Relaxed structures from a DFT study of gaseous CClBr2I; name: dibromochloroiodomethane

They can include metastable forms and fragments. An ion may have rearranged or come apart. Learned potentials proposed many of the starting structures.

The neutral form of CClBr2I (2 Br, 1 C, 1 Cl and 1 I atoms, singlet), relaxed in ωB97X-D3(BJ):
5
pbc="F F F"
C 0.044 -0.04 -0.014
Cl 0.49 -1.735 -0.03
Br 0.108 0.656 -1.807
Br 1.28 0.938 1.09
I -1.922 0.181 0.761

The cation of CClBr2I (2 Br, 1 C, 1 Cl and 1 I atoms, charge +1, doublet), relaxed in ωB97X-D3(BJ):
5
pbc="F F F"
C 0.163 -0.099 0.061
Cl 0.556 -1.762 -0.007
Br -0.169 0.667 -1.701
Br 1.351 0.935 1.089
I -1.9 0.259 0.558

The anion of CClBr2I (2 Br, 1 C, 1 Cl and 1 I atoms, charge -1, doublet), relaxed in ωB97X-D3(BJ):
5
pbc="F F F"
C -0.043 -0.135 0.125
Cl 0.078 -1.806 -0.399
Br -1.854 0.261 0.659
Br 1.16 0.186 1.599
I 0.659 1.494 -1.984
